Relaxed structures from a DFT study of a free-standing (11-20) film of 16 cation layers cut from wurtzite (P63mc) AlN; bare

They can include metastable forms, forms that only their symmetry keeps from distorting, and reference structures, such as a clean host or a free molecule. Many lattices were held, and may come from another functional. Learned potentials proposed many of the starting structures, and made any amorphous part.

A film (32 Al and 32 N atoms), relaxed in r2SCAN+rVV10:
64
Lattice="4.9695 0 0 0 5.3723 0 0 0 37.2" pbc="T T F"
N 1.863 1.808 6.978
N 4.348 3.604 6.978
Al 0.096 1.97 7.15
Al 2.581 3.442 7.15
Al 2.478 0.902 8.469
N 4.374 0.917 8.51
N 1.889 4.495 8.51
Al 4.963 4.51 8.468
Al 0.003 1.815 10.08
N 1.903 1.8 10.063
Al 2.488 3.596 10.08
N 4.388 3.611 10.063
Al 2.487 0.913 11.616
N 4.384 0.916 11.622
Al 0.003 4.498 11.616
N 1.9 4.495 11.622
Al 0.004 1.81 13.172
N 1.901 1.808 13.171
Al 2.489 3.599 13.172
N 4.385 3.601 13.17
Al 2.489 0.913 14.722
N 4.385 0.914 14.723
Al 0.004 4.495 14.722
N 1.9 4.494 14.723
Al 0.004 1.809 16.274
N 1.9 1.808 16.274
Al 2.488 3.598 16.274
N 4.385 3.6 16.273
Al 2.488 0.912 17.824
N 4.385 0.913 17.825
Al 0.003 4.495 17.824
N 1.9 4.493 17.825
Al 0.004 1.808 19.376
N 1.9 1.807 19.376
Al 2.488 3.598 19.376
N 4.385 3.599 19.375
Al 2.488 0.912 20.926
N 4.385 0.913 20.927
Al 0.004 4.495 20.926
N 1.9 4.493 20.927
Al 0.004 1.808 22.478
N 1.901 1.807 22.477
Al 2.489 3.598 22.478
N 4.386 3.599 22.477
Al 2.489 0.912 24.028
N 4.386 0.914 24.03
Al 0.004 4.496 24.028
N 1.901 4.493 24.029
Al 0.003 1.811 25.584
N 1.9 1.808 25.578
Al 2.488 3.599 25.584
N 4.384 3.601 25.578
Al 2.488 0.909 27.12
N 4.388 0.924 27.137
Al 0.003 4.501 27.12
N 1.903 4.486 27.136
N 1.889 1.809 28.689
Al 4.963 1.824 28.731
Al 2.478 3.588 28.731
N 4.373 3.603 28.689
Al 2.581 0.756 30.049
Al 0.096 4.656 30.049
N 4.348 0.918 30.222
N 1.863 4.494 30.222
